Relaxed surfaces of AuHgCd2 (I4/mmm)

Miller indices refer to the conventional cell with roughly a = 5.3 Å, c = 5.8 Å. A slab's termination, or an adsorbate's site, needn't be the most stable one. Unless it was free, the lattice is the bulk crystal's, which may come from another functional.

A (110) slab (4 Au, 8 Cd and 4 Hg atoms), relaxed in r2SCAN with the first 8 atoms held:
16
Lattice="4.7686 0 0 -1.1471 4.6286 0 0 0 27.5246" pbc="T T F"
Hg 0 0 10.946
Au 1.811 2.314 10.946
Cd 2.384 0 12.823
Cd -0.574 2.314 12.823
Au 0 0 14.701
Hg 1.811 2.314 14.701
Cd 2.384 0 16.579
Cd -0.574 2.314 16.579
Hg 1.811 2.314 6.942
Au 0 0 7.507
Cd 2.384 0 9.044
Cd -0.574 2.314 9.044
Hg 0 0 18.473
Au 1.811 2.314 18.462
Cd 2.384 0 20.3
Cd -0.574 2.314 20.3

A (100) slab (6 Au, 12 Cd and 6 Hg atoms), relaxed in r2SCAN:
24
Lattice="5.3112 0 0 0 5.877 0 0 0 27.6581" pbc="T T F"
Hg 0 2.938 6.823
Cd 2.656 1.447 7.188
Cd 2.656 4.43 7.188
Au 0 0 7.283
Cd 0 1.49 9.792
Au 2.656 2.938 9.819
Cd 0 4.387 9.792
Hg 2.656 0 9.95
Au 0 0 12.446
Hg 0 2.938 12.449
Cd 2.656 1.475 12.562
Cd 2.656 4.402 12.562
Cd 0 1.463 15.097
Cd 0 4.414 15.097
Hg 2.656 0 15.209
Au 2.656 2.938 15.212
Hg 0 2.938 17.708
Au 0 0 17.839
Cd 2.656 1.448 17.866
Cd 2.656 4.429 17.866
Au 2.656 2.938 20.375
Cd 0 1.492 20.47
Cd 0 4.385 20.47
Hg 2.656 0 20.836

A (211) slab (14 Au, 28 Cd and 14 Hg atoms), relaxed in r2SCAN with the first 26 atoms held:
56
Lattice="7.9214 0 0 -0.799 9.5036 0 0 0 29.7954" pbc="T T F"
Hg 5.342 3.417 11.594
Hg 4.942 8.169 11.594
Cd 0.291 4.234 12.145
Cd -0.109 8.986 12.145
Au 3.561 0.299 12.695
Au 3.162 5.051 12.695
Cd 6.432 1.116 13.246
Cd 6.032 5.868 13.246
Hg 1.381 1.933 13.797
Hg 0.982 6.685 13.797
Cd 4.252 2.75 14.347
Cd 3.852 7.502 14.347
Au 7.122 3.567 14.898
Au 6.723 8.319 14.898
Cd 2.072 4.384 15.448
Cd 1.672 9.136 15.448
Hg 5.342 0.449 15.999
Hg 4.942 5.201 15.999
Cd 0.291 1.266 16.549
Cd -0.109 6.018 16.549
Au 3.162 2.083 17.1
Au 2.762 6.835 17.1
Cd 6.032 2.9 17.65
Cd 5.633 7.652 17.65
Hg 0.982 3.717 18.201
Hg 0.582 8.469 18.201
Hg 3.622 0.534 7.122
Hg 6.124 2.434 7.378
Hg 2.27 5.448 7.998
Cd 1.093 1.625 8.194
Cd 0.882 7.959 8.309
Au 3.559 3.067 8.583
Au 3.675 7.876 8.79
Cd 6.245 8.959 8.858
Cd -0.175 4.305 9.029
Cd 4.963 5.452 9.404
Cd 4.733 0.955 10.079
Au 7.284 6.67 10.502
Au 7.584 1.799 10.649
Cd 2.423 2.557 11.079
Cd 2.133 7.196 11.089
Cd 3.9 4.577 18.716
Cd 3.392 9.442 18.706
Au 6.661 5.336 19.146
Au 6.96 0.464 19.293
Cd 1.59 6.179 19.717
Cd 1.36 1.682 20.391
Cd 6.498 2.829 20.767
Cd 7.201 7.679 20.937
Au 1.849 8.762 21.006
Au 2.764 4.067 21.212
Cd 4.642 8.679 21.486
Cd 5.23 5.509 21.602
Hg 4.053 1.686 21.797
Hg 0.2 4.701 22.418
Hg 2.702 6.6 22.673

A (301) slab (14 Au, 28 Cd and 14 Hg atoms), relaxed in r2SCAN with the first 22 atoms held:
56
Lattice="9.5821 0 0 -2.9439 10.2064 0 0 0 26.2462" pbc="T T F"
Cd 3.319 0.957 11.004
Cd 1.847 6.061 11.004
Hg 3.935 3.899 11.428
Hg 2.463 9.002 11.428
Cd 6.022 1.737 11.852
Cd 4.55 6.84 11.852
Au 6.638 4.679 12.275
Au 5.166 9.782 12.275
Cd 8.726 2.517 12.699
Cd 7.254 7.62 12.699
Hg 1.231 0.355 13.123
Hg -0.241 5.458 13.123
Cd 1.847 3.297 13.547
Cd 0.375 8.4 13.547
Au 3.935 1.135 13.971
Au 2.463 6.238 13.971
Cd 4.55 4.076 14.394
Cd 3.079 9.18 14.394
Hg 6.638 1.915 14.818
Hg 5.166 7.018 14.818
Cd 7.254 4.856 15.242
Cd 5.782 9.959 15.242
Hg 3.247 0.466 7.648
Au -2.415 9.814 7.634
Hg 1.078 5.328 7.673
Cd 0.835 2.33 7.876
Cd -0.565 7.676 7.858
Hg 6.14 7.253 7.983
Cd 3.399 3.502 8.406
Cd 2.171 8.561 8.44
Au 5.464 1.63 9.004
Au 3.73 6.311 8.964
Cd 4.642 9.955 9.025
Cd 5.979 4.583 9.255
Hg 8.122 2.67 9.618
Cd -1.059 5.608 10.172
Cd -2.328 10.087 10.359
Au 1.245 3.028 10.686
Au -0.187 8.238 10.666
Au -0.255 2.786 15.56
Au -1.766 7.782 15.58
Cd 0.375 5.933 15.887
Cd 2.05 0.206 16.074
Hg 2.451 3.143 16.628
Cd 4.594 1.23 16.992
Au 5.108 4.184 17.242
Cd 2.987 6.065 17.221
Au 3.899 9.709 17.282
Cd 7.174 2.311 17.84
Cd 5.458 7.459 17.806
Hg 1.489 8.767 18.263
Cd 0.156 3.484 18.37
Cd -1.389 8.344 18.388
Hg -0.088 0.486 18.573
Hg 7.326 5.348 18.598
Au 0.461 6.206 18.612
